Relaxed structures from a DFT study of Mo(CO)6 adsorbed on bare amorphous InGaZnO4

They can include metastable forms and reference structures, such as a clean host or a free molecule. Learned potentials proposed many of the starting structures, and made any amorphous part.

A slab (C6Ga12H6In12MoO57Zn12), relaxed in r2SCAN+rVV10 with the first 49 atoms held:
106
Lattice="10.829 0 0 0.3179 10.7511 0 0 0 32" pbc="T T F"
H 6.159 1.301 5.038
H 9.985 6.903 5
O 6.706 1.677 5.732
H 1.831 8.44 5.737
O 10.09 6.826 5.95
H 6.772 5.285 6.134
O 8.868 9.608 6.05
O 2.513 8.651 6.381
H 3.297 10.146 6.561
Zn 3.717 7.121 6.902
Zn 6.086 3.032 7.03
O 6.423 4.947 6.963
O 2.601 5.678 7.016
In 7.698 0.346 7.124
Zn 0.766 6.134 7.088
Ga 9.493 8.29 7.071
O 3.888 10.652 7.162
O 5.386 7.717 7.442
O 4.489 2.702 8.114
O 0.259 7.92 8.051
O 1.716 3.176 8.243
Zn 1.709 9.127 8.236
Ga 4.83 9.322 8.173
O 7.258 2.042 8.269
In 2.622 1.39 8.402
H 9.552 5.044 8.396
O 10.501 5.272 8.447
O 8.415 7.617 8.45
O 6.345 10.305 8.376
In 3.377 4.463 8.578
In 6.727 6.307 8.645
O 9.246 10.389 8.787
O 0.994 0.127 8.881
O 3.435 8.629 9.243
In 5.629 1.426 9.6
O 8.09 4.944 9.619
O 4.987 5.459 9.582
Ga 10.218 0.599 9.681
O 9.913 2.411 9.734
Zn 8.079 2.971 9.749
In 10.23 7.105 9.838
In 7.68 9.351 9.783
In 0.573 3.853 9.89
O 3.678 0.929 10.12
O 2.184 5.177 10.183
Zn 4.381 7.154 10.381
O 6.287 7.765 10.385
O 6.467 2.804 10.964
Zn 2.419 8.977 10.968
O 6.562 0.069 10.993
O 0.611 8.412 10.993
O 10.432 5.523 11.191
O 8.834 8.295 11.179
Zn 5.684 4.551 11.296
O 1.504 2.472 11.426
Ga 8.696 4.998 11.42
O 9.992 0.29 11.532
Ga 2.924 1.266 11.793
O 3.236 7.314 11.917
Ga 7.12 7.504 12.112
Ga 10.212 9.252 12.082
In 2.366 5.398 12.228
O 7.147 5.653 12.159
O 9.015 3.412 12.296
O 2.874 10.261 12.29
In 10.658 2.038 12.636
O 4.261 4.582 12.63
In 6.411 1.184 12.658
O 4.362 1.702 12.868
O 5.794 8.382 13.225
Zn 3.905 8.479 13.358
O 8.359 7.807 13.546
O 1.226 4.723 13.829
O 6.539 2.885 13.946
Ga 4.695 3.279 13.854
O 10.687 9.589 13.869
O 1.37 1.493 14.031
Ga 8.277 3.403 14.029
Zn 1.91 10.404 14.017
O 7.522 10.629 14.155
O 9.401 1.977 14.393
Zn 9.068 0.131 14.54
Ga 7.051 8.895 14.489
O 2.511 8.714 14.661
O 8.863 4.967 14.822
Zn 0.814 8.046 14.815
Ga 8.586 6.822 15.107
In 1.944 3.08 15.231
Ga 10.748 5.053 15.175
O 4.805 10.64 15.408
O 3.913 3.231 15.457
O 10.439 6.858 15.505
O 7.411 7.905 15.984
C 5.077 0.311 16.297
O 0.504 3.877 16.375
O 6.758 3.839 16.842
O 9.11 10.668 16.766
C 7.797 0.268 17.247
C 6.478 2.8 17.215
Mo 6.045 0.932 17.979
C 4.194 1.694 18.539
O 3.162 2.119 18.762
C 5.974 9.825 18.788
O 5.77 8.799 19.237
C 6.919 1.483 19.769
O 7.392 1.769 20.765

A slab (C6Ga12H6In12MoO57Zn12), relaxed in r2SCAN+rVV10 with the first 49 atoms held:
106
Lattice="10.829 0 0 0.3179 10.7511 0 0 0 32" pbc="T T F"
H 6.159 1.301 5.038
H 9.985 6.903 5
O 6.706 1.677 5.732
H 1.831 8.44 5.737
O 10.09 6.826 5.95
H 6.772 5.285 6.134
O 8.868 9.608 6.05
O 2.513 8.651 6.381
H 3.297 10.146 6.561
Zn 3.717 7.121 6.902
Zn 6.086 3.032 7.03
O 6.423 4.947 6.963
O 2.601 5.678 7.016
In 7.698 0.346 7.124
Zn 0.766 6.134 7.088
Ga 9.493 8.29 7.071
O 3.888 10.652 7.162
O 5.386 7.717 7.442
O 4.489 2.702 8.114
O 0.259 7.92 8.051
O 1.716 3.176 8.243
Zn 1.709 9.127 8.236
Ga 4.83 9.322 8.173
O 7.258 2.042 8.269
In 2.622 1.39 8.402
H 9.552 5.044 8.396
O 10.501 5.272 8.447
O 8.415 7.617 8.45
O 6.345 10.305 8.376
In 3.377 4.463 8.578
In 6.727 6.307 8.645
O 9.246 10.389 8.787
O 0.994 0.127 8.881
O 3.435 8.629 9.243
In 5.629 1.426 9.6
O 8.09 4.944 9.619
O 4.987 5.459 9.582
Ga 10.218 0.599 9.681
O 9.913 2.411 9.734
Zn 8.079 2.971 9.749
In 10.23 7.105 9.838
In 7.68 9.351 9.783
In 0.573 3.853 9.89
O 3.678 0.929 10.12
O 2.184 5.177 10.183
Zn 4.381 7.154 10.381
O 6.287 7.765 10.385
O 6.467 2.804 10.964
Zn 2.419 8.977 10.968
O 0.577 8.469 10.929
O 6.575 0.08 10.975
O 10.425 5.545 11.199
Zn 5.713 4.569 11.294
O 8.775 8.311 11.329
O 1.524 2.478 11.408
Ga 8.697 4.996 11.426
O 10.001 0.323 11.525
Ga 2.935 1.266 11.808
O 3.204 7.301 11.902
Ga 7.095 7.543 12.145
Ga 10.227 9.305 12.072
In 2.387 5.357 12.228
O 7.174 5.696 12.18
O 9.021 3.396 12.274
O 2.853 10.259 12.29
In 6.446 1.241 12.616
In 10.696 2.05 12.639
O 4.292 4.584 12.609
O 4.381 1.693 12.88
O 5.716 8.491 13.128
Zn 3.829 8.5 13.326
O 1.243 4.641 13.795
O 8.1 7.819 13.85
O 10.688 9.562 13.848
O 6.561 2.927 13.916
Ga 4.719 3.288 13.853
O 1.436 1.498 13.999
Ga 8.313 3.332 14.024
Zn 1.879 10.408 14.03
O 7.567 10.704 14.081
O 9.452 1.936 14.371
Ga 6.847 9.088 14.44
Zn 9.085 0.106 14.665
O 2.516 8.741 14.69
O 8.933 4.867 14.808
Zn 0.819 8.061 14.832
Ga 8.625 6.656 15.12
Ga 10.823 4.992 15.166
In 2.007 3.03 15.273
O 3.95 3.329 15.445
O 10.473 6.802 15.424
O 6.537 8.894 16.243
O 0.555 3.834 16.385
O 9.769 10.266 16.605
O 7.723 7.046 16.674
C 7.274 8.203 17.072
C 9.162 9.916 17.565
O 5.631 0.802 18.552
C 6.674 10.681 18.695
Mo 8.004 9.134 18.926
C 9.33 7.585 19.161
O 10.091 6.74 19.267
C 6.54 8.033 19.949
O 5.72 7.398 20.415
C 8.84 10.086 20.532
O 9.334 10.636 21.405

A slab (C6Ga12H6In12MoO57Zn12), relaxed in r2SCAN+rVV10 with the first 49 atoms held:
106
Lattice="10.829 0 0 0.3179 10.7511 0 0 0 32" pbc="T T F"
H 6.159 1.301 5.038
H 9.985 6.903 5
O 6.706 1.677 5.732
H 1.831 8.44 5.737
O 10.09 6.826 5.95
H 6.772 5.285 6.134
O 8.868 9.608 6.05
O 2.513 8.651 6.381
H 3.297 10.146 6.561
Zn 3.717 7.121 6.902
Zn 6.086 3.032 7.03
O 6.423 4.947 6.963
O 2.601 5.678 7.016
In 7.698 0.346 7.124
Zn 0.766 6.134 7.088
Ga 9.493 8.29 7.071
O 3.888 10.652 7.162
O 5.386 7.717 7.442
O 4.489 2.702 8.114
O 0.259 7.92 8.051
O 1.716 3.176 8.243
Zn 1.709 9.127 8.236
Ga 4.83 9.322 8.173
O 7.258 2.042 8.269
In 2.622 1.39 8.402
H 9.552 5.044 8.396
O 10.501 5.272 8.447
O 8.415 7.617 8.45
O 6.345 10.305 8.376
In 3.377 4.463 8.578
In 6.727 6.307 8.645
O 9.246 10.389 8.787
O 0.994 0.127 8.881
O 3.435 8.629 9.243
In 5.629 1.426 9.6
O 8.09 4.944 9.619
O 4.987 5.459 9.582
Ga 10.218 0.599 9.681
O 9.913 2.411 9.734
Zn 8.079 2.971 9.749
In 10.23 7.105 9.838
In 7.68 9.351 9.783
In 0.573 3.853 9.89
O 3.678 0.929 10.12
O 2.184 5.177 10.183
Zn 4.381 7.154 10.381
O 6.287 7.765 10.385
O 6.467 2.804 10.964
Zn 2.419 8.977 10.968
O 6.562 0.069 10.992
O 0.611 8.412 10.99
O 10.431 5.523 11.191
O 8.834 8.294 11.18
Zn 5.683 4.55 11.297
O 1.504 2.473 11.427
Ga 8.695 4.997 11.42
O 9.992 0.291 11.532
Ga 2.923 1.266 11.793
O 3.234 7.313 11.916
Ga 7.119 7.502 12.112
Ga 10.212 9.252 12.08
In 2.365 5.396 12.228
O 7.146 5.651 12.158
O 9.015 3.412 12.301
O 2.873 10.261 12.29
In 10.657 2.037 12.637
O 4.26 4.581 12.632
In 6.409 1.183 12.658
O 4.362 1.701 12.867
O 5.792 8.378 13.224
Zn 3.903 8.475 13.359
O 8.357 7.802 13.547
O 1.223 4.722 13.829
O 6.538 2.883 13.947
Ga 4.694 3.277 13.855
O 10.686 9.585 13.866
O 1.368 1.491 14.031
Ga 8.276 3.4 14.033
Zn 1.909 10.402 14.017
O 7.52 10.625 14.154
O 9.399 1.973 14.395
Zn 9.066 0.127 14.537
Ga 7.049 8.891 14.487
O 2.508 8.709 14.659
O 8.859 4.963 14.83
Zn 0.81 8.043 14.813
Ga 8.583 6.818 15.108
In 1.944 3.078 15.23
Ga 10.746 5.05 15.177
O 4.785 10.624 15.391
O 3.912 3.227 15.458
O 10.436 6.855 15.507
O 7.406 7.902 15.984
C 5.064 0.256 16.293
O 0.504 3.874 16.376
O 9.12 10.611 16.757
O 6.763 3.733 16.892
C 7.799 0.182 17.24
C 6.477 2.695 17.263
Mo 6.043 0.812 17.99
C 4.2 1.549 18.607
C 5.98 9.672 18.724
O 3.174 1.961 18.874
O 5.781 8.626 19.126
C 6.924 1.297 19.796
O 7.4 1.542 20.801

A slab (C6Ga12H6In12MoO57Zn12), relaxed in r2SCAN+rVV10 with the first 49 atoms held:
106
Lattice="10.829 0 0 0.3179 10.7511 0 0 0 32" pbc="T T F"
H 6.159 1.301 5.038
H 9.985 6.903 5
O 6.706 1.677 5.732
H 1.831 8.44 5.737
O 10.09 6.826 5.95
H 6.772 5.285 6.134
O 8.868 9.608 6.05
O 2.513 8.651 6.381
H 3.297 10.146 6.561
Zn 3.717 7.121 6.902
Zn 6.086 3.032 7.03
O 6.423 4.947 6.963
O 2.601 5.678 7.016
In 7.698 0.346 7.124
Zn 0.766 6.134 7.088
Ga 9.493 8.29 7.071
O 3.888 10.652 7.162
O 5.386 7.717 7.442
O 4.489 2.702 8.114
O 0.259 7.92 8.051
O 1.716 3.176 8.243
Zn 1.709 9.127 8.236
Ga 4.83 9.322 8.173
O 7.258 2.042 8.269
In 2.622 1.39 8.402
H 9.552 5.044 8.396
O 10.501 5.272 8.447
O 8.415 7.617 8.45
O 6.345 10.305 8.376
In 3.377 4.463 8.578
In 6.727 6.307 8.645
O 9.246 10.389 8.787
O 0.994 0.127 8.881
O 3.435 8.629 9.243
In 5.629 1.426 9.6
O 8.09 4.944 9.619
O 4.987 5.459 9.582
Ga 10.218 0.599 9.681
O 9.913 2.411 9.734
Zn 8.079 2.971 9.749
In 10.23 7.105 9.838
In 7.68 9.351 9.783
In 0.573 3.853 9.89
O 3.678 0.929 10.12
O 2.184 5.177 10.183
Zn 4.381 7.154 10.381
O 6.287 7.765 10.385
O 6.467 2.804 10.964
Zn 2.419 8.977 10.968
O 0.577 8.47 10.928
O 6.575 0.08 10.975
O 10.425 5.545 11.199
Zn 5.712 4.569 11.294
O 8.774 8.311 11.33
O 1.524 2.477 11.408
Ga 8.697 4.996 11.426
O 10.001 0.323 11.525
Ga 2.936 1.267 11.808
O 3.204 7.301 11.902
Ga 7.095 7.542 12.145
Ga 10.227 9.305 12.072
In 2.387 5.358 12.228
O 7.173 5.695 12.179
O 9.021 3.397 12.276
O 2.854 10.259 12.291
In 6.448 1.242 12.616
In 10.696 2.051 12.639
O 4.292 4.583 12.608
O 4.381 1.693 12.88
O 5.716 8.492 13.125
Zn 3.829 8.502 13.325
O 1.241 4.641 13.794
O 10.688 9.562 13.847
O 6.561 2.927 13.917
Ga 4.719 3.288 13.853
O 8.098 7.818 13.851
O 1.436 1.499 13.999
Ga 8.313 3.334 14.026
Zn 1.878 10.408 14.03
O 7.568 10.704 14.081
O 9.452 1.937 14.372
Ga 6.846 9.089 14.438
Zn 9.086 0.106 14.666
O 2.517 8.742 14.69
O 8.931 4.869 14.812
Zn 0.82 8.062 14.834
Ga 8.625 6.659 15.125
Ga 10.822 4.993 15.166
In 2.007 3.031 15.273
O 3.949 3.331 15.445
O 10.473 6.803 15.425
O 6.524 8.887 16.237
O 0.555 3.836 16.385
O 9.772 10.252 16.602
O 7.738 7.061 16.685
C 7.267 8.212 17.073
C 9.154 9.921 17.563
O 5.623 0.842 18.489
C 6.658 10.718 18.653
Mo 7.976 9.168 18.923
C 9.29 7.617 19.205
O 10.045 6.77 19.34
C 6.494 8.09 19.945
O 5.666 7.465 20.412
C 8.797 10.139 20.525
O 9.284 10.697 21.397

A slab (C6Ga12H6In12MoO57Zn12), relaxed in r2SCAN+rVV10 with the first 49 atoms held:
106
Lattice="10.829 0 0 0.3179 10.7511 0 0 0 32" pbc="T T F"
H 6.159 1.301 5.038
H 9.985 6.903 5
O 6.706 1.677 5.732
H 1.831 8.44 5.737
O 10.09 6.826 5.95
H 6.772 5.285 6.134
O 8.868 9.608 6.05
O 2.513 8.651 6.381
H 3.297 10.146 6.561
Zn 3.717 7.121 6.902
Zn 6.086 3.032 7.03
O 6.423 4.947 6.963
O 2.601 5.678 7.016
In 7.698 0.346 7.124
Zn 0.766 6.134 7.088
Ga 9.493 8.29 7.071
O 3.888 10.652 7.162
O 5.386 7.717 7.442
O 4.489 2.702 8.114
O 0.259 7.92 8.051
O 1.716 3.176 8.243
Zn 1.709 9.127 8.236
Ga 4.83 9.322 8.173
O 7.258 2.042 8.269
In 2.622 1.39 8.402
H 9.552 5.044 8.396
O 10.501 5.272 8.447
O 8.415 7.617 8.45
O 6.345 10.305 8.376
In 3.377 4.463 8.578
In 6.727 6.307 8.645
O 9.246 10.389 8.787
O 0.994 0.127 8.881
O 3.435 8.629 9.243
In 5.629 1.426 9.6
O 8.09 4.944 9.619
O 4.987 5.459 9.582
Ga 10.218 0.599 9.681
O 9.913 2.411 9.734
Zn 8.079 2.971 9.749
In 10.23 7.105 9.838
In 7.68 9.351 9.783
In 0.573 3.853 9.89
O 3.678 0.929 10.12
O 2.184 5.177 10.183
Zn 4.381 7.154 10.381
O 6.287 7.765 10.385
O 6.467 2.804 10.964
Zn 2.419 8.977 10.968
O 6.559 0.063 11.006
O 0.612 8.415 10.983
O 10.425 5.527 11.191
O 8.836 8.295 11.178
Zn 5.695 4.552 11.28
O 1.506 2.459 11.407
Ga 8.688 5.008 11.422
O 9.987 0.299 11.536
Ga 2.922 1.263 11.79
O 3.228 7.308 11.914
Ga 7.101 7.526 12.126
Ga 10.216 9.254 12.067
In 2.373 5.384 12.23
O 7.143 5.67 12.165
O 9.011 3.418 12.294
O 2.845 10.266 12.288
O 4.233 4.484 12.544
In 10.665 2.069 12.627
In 6.377 1.16 12.679
O 4.335 1.645 12.923
O 5.766 8.395 13.247
Zn 3.87 8.47 13.361
O 8.329 7.852 13.555
Ga 4.681 3.264 13.846
O 1.178 4.653 13.769
O 6.526 2.885 13.928
O 10.666 9.601 13.862
O 1.356 1.52 14.033
Ga 8.262 3.384 14.02
Zn 1.897 10.441 14.02
O 7.454 10.628 14.239
Zn 9.003 0.126 14.41
O 9.385 1.954 14.379
Ga 6.995 8.883 14.552
O 2.5 8.778 14.686
O 8.853 4.938 14.822
O 3.827 6.225 14.775
Zn 0.799 8.098 14.846
Ga 10.748 5.042 15.137
Ga 8.583 6.794 15.062
In 1.952 3.086 15.238
O 3.909 3.324 15.448
O 10.435 6.846 15.428
C 3.879 6.404 15.91
O 7.375 7.796 15.977
O 0.551 3.945 16.387
O 5.143 9.555 16.418
C 4.798 8.639 17.022
O 1.219 8.362 17.613
C 2.224 7.822 17.744
Mo 4.052 6.935 17.845
O 6.93 5.505 17.865
C 5.927 6.041 17.865
C 3.243 5.115 18.438
O 2.821 4.097 18.719
C 4.327 7.6 19.793
O 4.491 7.981 20.853
